Relaxed structures from a DFT study of the reaction C=C + HF → C(F)-CH of one molecule with one C=C bond in hydrogenated amorphous carbon (a-C:H) with 36% H (modelled as C96H54)

They can include metastable forms, forms that only their symmetry keeps from distorting, and reference structures, such as a clean host or a free molecule. Many lattices were held, and may come from another functional. Learned potentials proposed many of the starting structures, and made any amorphous part.

A cell of the film with the gas or its products, at a minimum along the reaction's path (96 C, 1 F and 55 H atoms), relaxed in r2SCAN+rVV10:
152
Lattice="10.3163 0.1272 0.0438 0.1271 10.4999 -0.0639 0.0438 -0.0637 10.2282" pbc="T T T"
C 3.839 0.318 0.119
C 4.485 6.6 0.078
C 6.393 8.514 0.14
C 8.251 10.041 0.185
C 5.053 4.103 0.3
C 9.715 10.39 0.286
H 9.649 0.965 0.497
H 3.912 7.403 0.547
H 6.436 1.634 0.598
C 1.001 8.396 0.789
C 2.298 9.207 0.895
H 3.846 2.567 1.011
H 8.847 2.927 0.965
C 4.503 5.418 1.026
C 4.78 0.366 1.082
C 8.844 6.758 1.097
C 5.648 1.605 1.349
C 4.831 2.925 1.324
C 7.822 5.582 1.267
C 3.004 5.21 1.354
C 1 6.963 1.445
C 10.206 6.315 1.465
C 6.57 6.44 1.485
C 10.247 9.577 1.507
H 0.28 1.745 1.575
C 6.517 9.005 1.613
C 7.808 9.941 1.646
H 7.269 3.03 1.701
H 0.307 4.087 1.739
C 8.332 3.093 1.917
C 5.176 9.671 1.862
C 5.37 5.837 2.129
C 2.206 6.381 2.13
C 8.464 7.662 2.249
C 8.943 9.067 2.212
C 2.757 9.549 2.248
C 10.062 5.037 2.251
H 2.913 7.186 2.32
C 6.951 7.689 2.311
H 2.353 3.277 2.37
C 8.506 4.587 2.35
C 3.071 4.099 2.499
H 4.872 6.73 2.491
C 4.146 9.143 2.537
C 10.261 1.496 2.587
C 7.609 0.684 2.684
C 6.276 1.352 2.682
C 4.482 3.536 2.701
C 0.488 10.385 2.656
C 8.725 1.873 2.84
C 1.895 10.116 3.096
H 8.841 7.192 3.159
H 4.319 8.306 3.207
H 0.52 1.945 3.268
C 5.293 4.827 3.284
H 6.591 7.611 3.347
H 9.01 9.3 3.269
C 1.779 5.816 3.535
H 7.697 0.177 3.648
C 0.367 5.214 3.576
H 10.26 10.22 3.607
C 5.609 1.627 3.821
C 4.45 2.517 3.815
C 8.013 4.702 3.841
C 2.854 4.808 3.857
H 4.07 6.542 3.901
H 10.063 6.148 4.023
H 8.202 5.728 4.133
C 6.49 4.452 4.245
C 4.212 5.501 4.193
H 1.793 6.648 4.243
H 6.432 3.375 4.286
C 8.678 2.246 4.366
C 0.142 4.024 4.431
C 2.314 10.294 4.537
H 3.233 0.11 4.606
C 8.989 3.768 4.668
H 9.51 1.673 4.805
C 3.572 2.65 4.83
C 2.57 3.771 4.935
C 1.14 3.351 5.009
H 6.344 0.108 5.091
H 1.598 0.589 5.075
C 6.227 1.192 5.127
H 4.198 8.415 5.247
C 7.51 1.949 5.347
H 8.905 8.727 5.254
C 2.182 9.027 5.333
H 9.145 6.565 5.455
H 0.928 2.484 5.635
C 4.771 5.533 5.585
C 3.202 8.193 5.639
H 7.297 9.401 5.565
H 3.611 1.972 5.68
C 5.98 4.929 5.671
H 1.187 8.783 5.713
H 2.781 4.247 5.912
H 5.571 1.408 5.976
C 8.111 8.824 6.002
C 8.285 6.413 6.096
C 8.722 3.825 6.181
C 7.674 2.747 6.402
H 1.061 5.48 6.532
C 7.618 7.492 6.471
C 3.117 7.113 6.607
H 9.645 3.558 6.705
C 4.028 6.084 6.719
C 8.169 5.132 6.825
C 6.644 4.734 7.049
C 0.942 6.234 7.305
C 8.57 9.44 7.32
H 8.629 10.534 7.3
C 6.826 3.276 7.441
H 5.73 8.006 7.382
C 1.942 7.176 7.516
H 9.557 9.044 7.571
C 6.738 7.708 7.701
H 4.034 4.295 7.857
C 4.298 5.356 8.024
H 2.535 10.041 8.016
C 8.936 5.473 8.119
C 10.103 6.429 8.113
C 5.893 5.303 8.31
H 3.813 8.891 8.29
C 7.481 8.954 8.298
H 6.753 9.776 8.351
H 9.347 4.531 8.509
C 1.838 8.105 8.573
C 6.667 3.043 8.746
C 2.835 9.212 8.682
C 6.614 6.556 8.771
H 6.982 2.105 9.194
C 7.991 6.062 9.171
C 10.026 7.323 9.18
C 3.626 5.794 9.314
C 0.814 7.967 9.523
H 3.835 1.083 9.632
C 6.303 4.272 9.558
H 1.991 4.391 9.594
H 10.316 10.122 9.596
F 1.434 1.864 9.717
C 7.841 8.642 9.746
H 4.355 3.769 9.786
H 5.76 9.112 9.827
H 7.63 0.258 9.924
C 8.71 7.265 9.893
H 8.44 4.129 9.981
C 2.699 5.088 10.041
H 1.711 1.03 10.065
C 7.679 4.892 10.12
C 3.021 9.691 10.079
C 6.01 6.995 10.203

A cell of the film after the reaction (96 C, 1 F and 55 H atoms), relaxed in r2SCAN+rVV10:
152
Lattice="10.3163 0.1272 0.0438 0.1271 10.4999 -0.0639 0.0438 -0.0637 10.2282" pbc="T T T"
C 4.462 6.593 0.014
C 3.776 0.311 0.068
C 6.366 8.502 0.074
C 8.224 10.03 0.115
C 5.029 4.097 0.234
C 9.69 10.375 0.218
H 9.63 0.95 0.432
H 6.39 1.626 0.517
H 3.888 7.399 0.477
C 0.966 8.38 0.727
C 2.268 9.174 0.839
H 8.849 2.921 0.902
C 4.739 0.354 1.005
H 3.815 2.575 0.953
C 4.477 5.412 0.962
C 8.814 6.744 1.036
C 7.794 5.568 1.206
C 5.609 1.596 1.274
C 4.802 2.929 1.258
C 2.979 5.213 1.295
C 10.177 6.302 1.404
C 6.543 6.426 1.425
C 0.966 6.953 1.381
C 10.213 9.557 1.44
H 0.289 1.706 1.509
C 6.485 8.994 1.545
H 7.263 3.006 1.617
C 7.778 9.93 1.574
H 0.285 4.076 1.692
C 8.322 3.078 1.849
C 5.14 9.661 1.791
C 5.342 5.822 2.068
C 2.177 6.384 2.065
C 8.908 9.052 2.14
C 10.037 5.029 2.194
H 2.879 7.193 2.249
C 8.431 7.649 2.185
C 6.92 7.678 2.246
C 2.718 9.491 2.2
H 2.312 3.315 2.324
C 8.483 4.572 2.288
C 3.043 4.119 2.448
H 4.846 6.716 2.427
C 10.255 1.467 2.523
C 4.12 9.125 2.478
C 7.588 0.674 2.608
C 6.253 1.343 2.6
C 4.455 3.544 2.641
C 0.453 10.348 2.593
C 8.714 1.857 2.77
F 3.336 1.536 3.01
C 1.842 10.033 3.049
H 8.809 7.182 3.096
H 0.52 1.909 3.205
C 5.261 4.811 3.234
H 4.322 8.299 3.156
H 8.971 9.286 3.197
H 6.559 7.603 3.283
C 0.344 5.213 3.518
C 1.753 5.83 3.473
H 10.202 10.202 3.535
H 7.666 0.169 3.574
C 5.597 1.624 3.735
C 4.306 2.395 3.65
C 7.99 4.681 3.779
C 2.835 4.834 3.808
H 4.068 6.557 3.835
H 10.034 6.141 3.966
C 4.197 5.519 4.139
H 8.175 5.708 4.071
H 6.393 3.363 4.247
C 6.463 4.441 4.194
H 1.756 6.67 4.17
C 8.666 2.232 4.3
C 0.13 4.013 4.361
C 2.229 10.22 4.495
H 3.147 0.032 4.587
C 8.976 3.752 4.602
H 9.495 1.656 4.739
C 1.139 3.341 4.922
C 2.547 3.828 4.917
H 6.327 0.115 4.995
H 1.497 0.518 5.011
C 6.21 1.199 5.046
C 3.671 2.768 4.979
H 4.134 8.42 5.2
H 8.851 8.732 5.175
C 7.496 1.943 5.279
C 2.102 8.967 5.295
H 9.125 6.562 5.389
H 3.305 1.854 5.457
H 0.938 2.458 5.532
C 4.766 5.563 5.53
H 7.24 9.389 5.519
H 4.456 3.155 5.63
C 5.97 4.95 5.612
C 3.148 8.169 5.597
H 1.113 8.698 5.673
H 5.554 1.391 5.899
H 2.652 4.378 5.866
C 8.069 8.817 5.938
C 8.267 6.406 6.033
C 8.709 3.815 6.115
C 7.658 2.739 6.335
C 7.592 7.48 6.408
H 1.034 5.457 6.482
H 9.634 3.55 6.638
C 3.09 7.096 6.566
C 4.016 6.086 6.671
C 8.154 5.124 6.761
C 6.628 4.73 6.986
H 8.6 10.521 7.237
C 0.918 6.21 7.257
H 5.703 7.989 7.32
C 8.54 9.427 7.253
C 6.805 3.269 7.372
C 1.917 7.151 7.473
H 9.527 9.028 7.497
C 6.712 7.692 7.638
H 4.014 4.285 7.792
C 4.282 5.345 7.965
H 2.445 10.049 7.987
C 8.911 5.458 8.059
C 10.076 6.41 8.057
H 3.756 8.923 8.207
C 7.454 8.94 8.233
C 5.874 5.29 8.251
H 6.724 9.76 8.287
H 9.316 4.513 8.448
C 1.805 8.089 8.519
C 2.78 9.213 8.629
C 6.644 3.033 8.678
C 6.59 6.543 8.71
H 6.957 2.093 9.122
C 7.965 6.048 9.11
C 9.996 7.306 9.121
C 3.604 5.783 9.253
C 6.281 4.261 9.493
H 1.954 4.398 9.532
C 0.78 7.951 9.466
H 10.298 10.106 9.533
H 3.717 1.092 9.605
H 4.334 3.763 9.717
C 7.814 8.63 9.681
C 8.681 7.251 9.832
H 5.731 9.098 9.762
H 7.602 0.246 9.853
H 8.415 4.117 9.922
C 2.673 5.083 9.983
C 2.98 9.667 10.029
C 7.654 4.878 10.059
C 5.985 6.983 10.139

A cell of the film after the gas was taken out (96 C and 54 H atoms), relaxed in r2SCAN+rVV10:
150
Lattice="10.3163 0.1272 0.0438 0.1271 10.4999 -0.0639 0.0438 -0.0637 10.2282" pbc="T T T"
C 3.803 0.326 0.143
C 4.485 6.6 0.076
C 6.394 8.516 0.136
C 8.257 10.042 0.18
C 5.056 4.103 0.301
C 9.724 10.386 0.281
H 9.664 0.962 0.49
H 3.91 7.404 0.542
H 6.427 1.63 0.594
C 1.002 8.388 0.794
C 2.303 9.186 0.903
H 3.846 2.571 1.014
H 8.843 2.928 0.962
C 4.503 5.419 1.025
C 4.768 0.369 1.082
C 8.843 6.757 1.097
C 5.642 1.605 1.348
C 4.832 2.928 1.324
C 7.821 5.583 1.267
C 3.004 5.209 1.355
C 0.997 6.958 1.446
C 10.205 6.31 1.465
C 6.57 6.442 1.484
C 10.25 9.574 1.506
H 0.293 1.734 1.567
C 6.518 9.007 1.608
C 7.81 9.943 1.641
H 7.268 3.026 1.702
H 0.305 4.082 1.747
C 8.332 3.092 1.917
C 5.176 9.672 1.857
C 5.37 5.839 2.129
C 2.205 6.379 2.13
C 8.464 7.663 2.248
C 8.945 9.068 2.208
C 10.06 5.034 2.253
H 2.91 7.186 2.317
C 6.951 7.692 2.308
C 2.759 9.535 2.255
H 2.356 3.276 2.376
C 8.505 4.586 2.35
C 3.073 4.1 2.501
H 4.871 6.732 2.489
C 4.152 9.142 2.541
C 10.267 1.493 2.583
C 7.61 0.685 2.679
C 6.275 1.352 2.678
C 4.485 3.538 2.702
C 0.492 10.382 2.655
C 8.728 1.872 2.835
C 1.899 10.111 3.098
H 8.841 7.194 3.158
H 4.336 8.308 3.212
H 0.526 1.945 3.262
C 5.293 4.829 3.284
H 6.59 7.615 3.344
H 9.01 9.302 3.265
C 1.779 5.816 3.535
H 7.698 0.178 3.643
C 0.367 5.214 3.577
H 10.26 10.221 3.604
C 5.611 1.628 3.819
C 4.453 2.518 3.815
C 8.013 4.701 3.841
C 2.855 4.809 3.858
H 4.07 6.544 3.901
H 10.063 6.148 4.023
H 8.203 5.727 4.131
C 6.491 4.453 4.245
C 4.213 5.504 4.194
H 1.793 6.649 4.242
H 6.431 3.376 4.285
C 8.681 2.245 4.363
C 0.143 4.024 4.431
C 2.316 10.294 4.54
H 3.234 0.112 4.609
C 8.99 3.767 4.667
H 9.513 1.671 4.801
C 3.575 2.651 4.83
C 2.572 3.771 4.936
C 1.142 3.351 5.008
H 6.347 0.107 5.085
H 1.598 0.59 5.075
C 6.23 1.19 5.124
H 8.905 8.725 5.25
C 7.512 1.948 5.344
H 4.2 8.419 5.252
C 2.184 9.03 5.339
H 9.147 6.564 5.454
H 0.929 2.48 5.629
C 4.772 5.535 5.586
C 3.205 8.197 5.644
H 7.297 9.399 5.562
H 3.614 1.971 5.679
C 5.98 4.929 5.67
H 1.189 8.785 5.718
H 2.784 4.249 5.912
H 5.575 1.404 5.973
C 8.112 8.822 5.999
C 8.285 6.412 6.094
C 8.722 3.825 6.179
C 7.675 2.746 6.4
H 1.065 5.483 6.53
C 7.618 7.492 6.469
C 3.119 7.116 6.611
H 9.647 3.559 6.702
C 4.029 6.085 6.72
C 8.169 5.132 6.823
C 6.645 4.733 7.048
C 0.945 6.234 7.307
C 8.573 9.438 7.316
H 8.631 10.532 7.296
C 6.827 3.275 7.439
H 5.73 8.006 7.381
C 1.945 7.177 7.52
H 9.559 9.042 7.567
C 6.739 7.707 7.699
H 4.038 4.293 7.853
C 4.3 5.354 8.023
H 2.504 10.059 8.046
C 8.936 5.473 8.117
C 10.104 6.428 8.113
C 5.894 5.302 8.31
H 3.799 8.918 8.283
C 7.484 8.954 8.295
H 6.756 9.775 8.348
H 9.344 4.529 8.508
C 1.837 8.105 8.578
C 6.667 3.042 8.745
C 2.823 9.221 8.693
C 6.614 6.556 8.769
H 6.977 2.103 9.193
C 7.991 6.062 9.17
C 10.027 7.319 9.181
C 3.627 5.791 9.313
C 0.815 7.962 9.528
C 6.305 4.272 9.557
H 1.982 4.402 9.59
H 10.331 10.113 9.596
H 3.747 1.108 9.681
C 7.843 8.643 9.743
H 4.36 3.769 9.784
H 5.761 9.115 9.825
H 7.637 0.26 9.919
C 8.71 7.264 9.892
H 8.441 4.13 9.981
C 2.7 5.087 10.043
C 7.679 4.892 10.12
C 3.015 9.678 10.094
C 6.01 6.996 10.2

A cell of the film after the reaction (96 C, 1 F and 55 H atoms), relaxed in r2SCAN+rVV10:
152
Lattice="10.7473 0.3536 -0.4012 0.3643 10.5451 0.0131 -0.4098 0.0125 10.3852" pbc="T T T"
C 10 5.861 -0.064
H 1.199 2.871 0.03
C 3.535 7.922 0.107
C 6.427 5.487 0.231
C 7.739 5.81 0.235
C 9.694 10.346 0.186
H 3.528 2.242 0.338
H 5.837 2.46 0.324
C 0.626 8.145 0.374
C 8.123 8.305 0.35
H 1.239 5.011 0.497
H 10.504 1.589 0.575
H 3.844 3.951 0.63
H 2.695 6.068 0.739
C 6.699 8.745 0.695
C 5.494 6.579 0.813
C 9.666 1.044 1.027
H 8.802 1.722 0.979
C 8.281 6.937 1.034
C 9.228 9.118 1.016
C 10.393 8.132 1.061
H 3.549 8.244 1.141
C 9.779 6.725 1.163
F 1.653 8.701 1.219
H 6.706 9.738 1.164
H 4.654 6.109 1.333
C 6.199 7.64 1.713
H 4.164 1.308 2.217
C 7.498 7.121 2.272
H 0.211 7.951 2.374
C 8.802 9.365 2.429
C 9.94 0.821 2.533
H 1.631 1.837 2.548
C 10.22 6.185 2.507
H 3.512 3.683 2.725
H 4.876 9.109 2.712
H 0.234 5.059 2.852
H 7.376 6.203 2.858
H 9.743 1.79 3.007
C 5.512 8.249 2.955
H 5.806 2.796 3.14
C 9.277 10.401 3.138
C 1.721 0.968 3.209
C 8.002 8.243 3.156
C 4.337 1.22 3.297
H 10.633 3.763 3.271
H 4.469 5.779 3.325
C 0.647 0.172 3.373
H 5.056 0.405 3.435
H 8.078 3.75 3.48
H 4.872 7.534 3.482
H 7.739 2.009 3.571
C 3.932 3.66 3.738
C 4.972 2.526 3.8
C 9.944 6.66 3.759
C 6.696 8.654 3.819
C 3.007 0.902 4.036
C 4.656 4.944 3.989
H 1.127 9.852 4.045
H 1.848 3.337 4.132
C 10.105 3.875 4.207
C 9.029 7.76 4.153
C 8.759 3.871 4.313
C 7.651 1.375 4.436
C 8.604 10.724 4.421
H 3.426 10.436 4.483
C 2.766 3.327 4.73
C 10.647 6.131 4.938
C 5.573 5.011 4.955
C 6.773 9.197 5.027
H 6.175 5.908 5.107
C 2.917 1.89 5.255
C 5.438 2.456 5.265
H 2.243 5.285 5.277
C 9.164 8.505 5.281
H 0.797 1.469 5.422
C 10.654 4.61 5.406
C 6.73 1.649 5.541
C 8.162 9.645 5.479
C 8.36 4.179 5.675
H 5.905 9.404 5.652
H 6.352 0.677 5.794
C 2.471 4.365 5.826
H 0.415 8.819 5.814
C 5.737 3.863 5.897
C 10.51 8.47 5.971
C 1.678 1.509 6.068
C 4.257 1.825 6.082
H 4.447 0.758 6.27
C 0.254 6.693 6.261
H 10.061 10.79 6.316
C 9.475 4.55 6.355
H 1.813 0.504 6.505
C 7.176 3.772 6.513
C 1.21 3.964 6.596
H 3.667 5.843 6.722
C 7.37 2.261 6.893
C 3.46 4.802 6.954
H 5.315 6.585 7.047
C 8.163 10.087 7.02
C 1.502 2.512 7.162
C 4.765 4.02 7.151
H 7.411 5.723 7.237
C 8.86 1.828 7.341
C 9.498 10.853 7.257
C 4.236 2.576 7.448
C 0.759 6.299 7.508
C 10.688 8.766 7.478
H 8.244 9.11 7.509
C 9.833 2.713 7.685
C 7.177 4.739 7.668
C 9.635 4.252 7.831
C 1.173 4.929 7.81
C 7.035 10.757 7.809
C 6.465 1.545 7.931
C 2.811 2.466 8.006
C 5.383 6.275 8.095
C 5.72 4.789 8.187
C 10.287 9.868 8.162
C 0.539 2.116 8.335
C 2.616 4.838 8.308
H 2.776 1.448 8.432
H 6.391 10.088 8.355
H 6.249 6.818 8.483
C 0.555 7.252 8.458
H 0.752 1.074 8.606
C 5.143 2.011 8.585
C 8.33 4.436 8.644
H 4.698 1.068 8.933
C 0.232 4.423 8.919
C 4.217 6.632 8.915
H 5.96 8.589 8.961
H 8.148 3.435 9.058
C 2.532 3.455 9.095
C 3.038 6.024 9.089
C 1.005 3.168 9.378
C 5.757 4.292 9.654
H 7.901 8.25 9.655
C 10.472 9.86 9.668
H 6.726 3.824 9.753
C 8.447 5.339 9.83
H 4.766 9.604 9.759
C 4.957 2.994 9.86
C 0.782 6.953 9.89
C 5.376 8.701 9.874
H 2.797 8.773 9.864
H 8.454 10.649 9.916
C 0.159 5.446 10.118
C 4.483 7.508 10.065
C 3.478 3.18 10.246
C 2.275 6.708 10.218
H 0.557 10.198 10.268

A cell of the film with the gas or its products, at a minimum along the reaction's path (96 C, 1 F and 55 H atoms), relaxed in r2SCAN+rVV10:
152
Lattice="10.7473 0.3536 -0.4012 0.3643 10.5451 0.0131 -0.4098 0.0125 10.3852" pbc="T T T"
C 9.964 5.796 -0.063
H 1.185 2.839 0.002
C 7.695 5.809 0.247
C 3.351 7.901 0.167
C 0.41 7.98 0.197
C 9.763 10.328 0.158
H 3.505 2.229 0.321
H 5.818 2.466 0.331
C 6.377 5.498 0.253
C 8.055 8.321 0.364
H 10.527 1.591 0.54
H 1.197 4.949 0.461
H 3.814 3.937 0.628
H 2.599 6.008 0.744
C 10.277 8.069 0.745
C 6.642 8.744 0.773
C 5.436 6.58 0.879
C 9.705 1.024 0.994
H 8.826 1.684 0.956
C 8.253 6.934 1.036
C 9.24 9.113 0.978
C 9.768 6.724 1.121
H 3.217 8.237 1.202
H 6.669 9.721 1.273
H 4.625 6.082 1.422
C 6.176 7.617 1.772
H 4.208 1.343 2.198
C 7.5 7.111 2.295
C 8.868 9.337 2.415
C 9.997 0.806 2.497
C 10.321 6.326 2.464
H 1.653 1.862 2.61
H 3.518 3.69 2.729
H 0.404 5.27 2.8
H 4.858 9.077 2.774
H 9.827 1.79 2.943
H 7.41 6.196 2.892
C 5.512 8.23 3.017
H 5.827 2.847 3.141
C 9.316 10.394 3.113
C 1.774 0.953 3.212
H 10.502 3.966 3.161
C 8.019 8.25 3.154
C 0.711 0.128 3.318
C 4.391 1.239 3.275
H 5.124 0.433 3.392
H 4.413 5.802 3.37
H 7.696 2.022 3.527
H 7.939 3.914 3.466
H 4.902 7.519 3.583
C 3.937 3.663 3.743
C 10.007 6.74 3.722
C 4.998 2.551 3.796
C 6.715 8.666 3.831
H 1.193 9.765 3.928
C 3.076 0.889 4.025
C 4.634 4.958 4.011
C 9.997 4.041 4.112
C 9.049 7.782 4.149
H 1.856 3.271 4.151
C 8.659 4.018 4.269
C 7.615 1.376 4.389
C 8.567 10.714 4.364
H 3.513 10.419 4.46
C 2.784 3.296 4.736
H 9.213 1.644 4.894
C 10.688 6.169 4.896
C 5.555 5.034 4.973
C 6.797 9.196 5.044
F 10.137 1.778 5.139
H 6.131 5.946 5.143
C 3.001 1.869 5.263
C 5.464 2.478 5.265
H 2.241 5.255 5.251
C 9.186 8.517 5.28
H 1.052 1.134 5.449
C 10.624 4.641 5.356
C 6.743 1.662 5.534
C 8.181 9.653 5.482
C 8.333 4.202 5.678
H 5.935 9.384 5.682
H 6.361 0.69 5.786
C 2.467 4.343 5.814
H 0.43 8.85 5.807
C 5.736 3.88 5.906
C 10.54 8.487 5.962
C 1.844 1.409 6.11
C 4.313 1.836 6.078
C 0.289 6.71 6.231
H 4.515 0.773 6.274
C 9.463 4.544 6.34
H 10.076 10.788 6.378
C 7.161 3.788 6.527
C 1.193 3.928 6.552
H 2.134 0.491 6.653
H 3.637 5.847 6.719
C 7.368 2.261 6.908
C 3.44 4.803 6.951
C 8.176 10.08 7.035
C 1.507 2.466 7.129
H 5.249 6.653 7.122
C 4.753 4.038 7.157
H 7.384 5.749 7.248
C 9.503 10.84 7.304
C 8.844 1.81 7.399
C 4.243 2.585 7.447
C 0.753 6.271 7.474
C 10.718 8.76 7.469
H 8.247 9.09 7.502
C 9.82 2.693 7.71
C 7.149 4.765 7.677
C 9.615 4.222 7.82
C 1.146 4.895 7.782
C 7.032 10.746 7.813
C 6.456 1.535 7.931
C 2.81 2.467 7.997
C 5.688 4.819 8.205
C 5.333 6.315 8.162
C 10.346 9.862 8.176
C 0.535 2.082 8.311
C 2.589 4.83 8.3
H 2.78 1.456 8.436
C 0.546 7.209 8.426
H 6.394 10.073 8.366
H 0.742 1.041 8.59
C 5.138 2.013 8.588
C 8.296 4.428 8.637
H 6.198 6.857 8.554
H 4.685 1.072 8.93
C 0.205 4.383 8.893
H 8.097 3.42 9.025
C 4.154 6.653 8.99
H 5.764 8.686 9.05
C 2.517 3.449 9.081
C 2.985 6.013 9.112
C 0.994 3.138 9.35
C 5.723 4.303 9.666
H 7.789 8.282 9.663
C 10.567 9.804 9.691
H 6.697 3.847 9.768
C 8.399 5.308 9.841
H 8.562 10.633 9.843
C 4.94 2.995 9.863
C 0.703 6.869 9.852
H 2.624 8.725 9.882
C 5.243 8.749 10.006
H 4.63 9.657 9.976
C 0.111 5.38 10.088
C 3.457 3.172 10.239
C 2.178 6.656 10.229
C 4.361 7.531 10.178
H 0.702 10.067 10.339

A cell of the film with the gas or its products, at a minimum along the reaction's path (96 C, 1 F and 55 H atoms), relaxed in r2SCAN+rVV10:
152
Lattice="10.7473 0.3536 -0.4012 0.3643 10.5451 0.0131 -0.4098 0.0125 10.3852" pbc="T T T"
C 9.959 5.789 -0.057
H 1.182 2.833 0.006
C 3.347 7.899 0.169
C 0.403 7.974 0.202
C 9.75 10.317 0.162
H 3.506 2.225 0.325
H 5.818 2.463 0.331
C 6.372 5.492 0.253
C 7.69 5.802 0.25
C 8.048 8.311 0.369
H 10.513 1.58 0.544
H 1.195 4.946 0.467
H 3.815 3.933 0.632
H 2.597 6.005 0.746
C 10.27 8.061 0.75
C 6.637 8.737 0.777
C 5.43 6.574 0.878
C 9.69 1.011 0.997
H 8.81 1.67 0.957
C 8.246 6.926 1.042
C 9.232 9.102 0.984
C 9.76 6.716 1.127
H 3.215 8.235 1.204
H 6.668 9.712 1.281
H 4.618 6.075 1.417
C 6.167 7.61 1.774
H 4.2 1.329 2.203
C 7.489 7.102 2.299
C 8.856 9.326 2.421
C 9.976 0.793 2.501
C 10.31 6.318 2.472
H 1.645 1.853 2.599
H 3.514 3.682 2.729
H 0.406 5.278 2.808
H 4.853 9.074 2.769
H 9.784 1.776 2.935
H 7.391 6.186 2.893
C 5.499 8.222 3.017
H 5.823 2.827 3.143
C 9.298 10.383 3.123
C 1.758 0.953 3.215
H 10.491 4.025 3.152
C 8.005 8.239 3.161
C 0.691 0.133 3.331
C 4.379 1.228 3.28
H 5.111 0.423 3.405
H 4.418 5.793 3.365
H 7.945 3.901 3.488
H 7.748 2.026 3.558
H 4.877 7.514 3.574
C 3.935 3.656 3.742
C 9.99 6.727 3.732
C 4.991 2.54 3.799
C 6.699 8.649 3.84
C 3.061 0.887 4.029
C 4.634 4.95 4.007
H 1.173 9.78 3.955
C 10.021 4.003 4.123
H 1.854 3.274 4.151
C 9.031 7.768 4.159
C 8.664 4.016 4.291
C 7.608 1.356 4.393
C 8.556 10.708 4.375
H 3.493 10.417 4.466
H 9.974 2.537 4.648
C 2.78 3.296 4.738
C 10.679 6.164 4.903
C 5.554 5.026 4.972
H 6.126 5.94 5.141
C 6.778 9.175 5.054
F 10.047 1.697 5.166
C 2.991 1.868 5.265
C 5.458 2.469 5.267
H 2.239 5.256 5.256
C 9.168 8.508 5.288
C 10.632 4.64 5.37
H 1.019 1.162 5.462
C 6.738 1.651 5.53
C 8.161 9.644 5.485
C 8.33 4.19 5.681
H 5.914 9.36 5.691
H 6.355 0.683 5.793
C 2.467 4.344 5.818
H 0.414 8.841 5.807
C 5.732 3.873 5.905
C 10.525 8.48 5.967
C 1.83 1.416 6.109
C 4.304 1.832 6.081
C 0.274 6.705 6.24
H 4.504 0.768 6.277
C 9.473 4.517 6.347
H 10.048 10.779 6.371
C 7.156 3.781 6.528
H 2.106 0.489 6.644
C 1.198 3.93 6.563
H 3.638 5.846 6.724
C 7.368 2.255 6.905
C 3.44 4.802 6.955
C 8.163 10.071 7.04
C 1.508 2.467 7.136
H 5.249 6.653 7.123
C 4.751 4.034 7.158
H 7.38 5.748 7.244
C 9.492 10.832 7.304
C 8.841 1.806 7.388
C 4.24 2.582 7.449
C 0.748 6.269 7.481
C 10.707 8.755 7.473
H 8.233 9.085 7.514
C 9.819 2.686 7.709
C 7.147 4.762 7.675
C 9.614 4.221 7.827
C 1.147 4.895 7.79
C 7.027 10.745 7.82
C 6.456 1.534 7.934
C 2.809 2.465 8.002
C 5.686 4.817 8.204
C 5.331 6.314 8.162
C 10.334 9.857 8.179
C 0.533 2.081 8.313
C 2.589 4.827 8.305
H 2.778 1.452 8.438
C 0.539 7.207 8.432
H 6.384 10.077 8.375
H 0.739 1.039 8.59
C 5.136 2.012 8.588
C 8.292 4.425 8.637
H 6.195 6.854 8.557
H 4.685 1.069 8.93
C 0.205 4.379 8.9
H 8.093 3.417 9.021
C 4.151 6.651 8.991
C 2.515 3.446 9.087
C 2.984 6.011 9.114
H 5.761 8.686 9.053
C 0.992 3.134 9.355
C 5.721 4.299 9.665
H 7.782 8.271 9.667
C 10.555 9.797 9.694
H 6.694 3.843 9.767
C 8.395 5.302 9.845
H 8.548 10.618 9.847
C 4.938 2.991 9.864
C 0.699 6.866 9.857
H 2.62 8.722 9.883
C 5.24 8.746 10.009
H 4.627 9.654 9.983
C 0.108 5.376 10.094
C 3.456 3.168 10.243
C 2.175 6.653 10.231
C 4.357 7.529 10.178
H 0.688 10.063 10.342
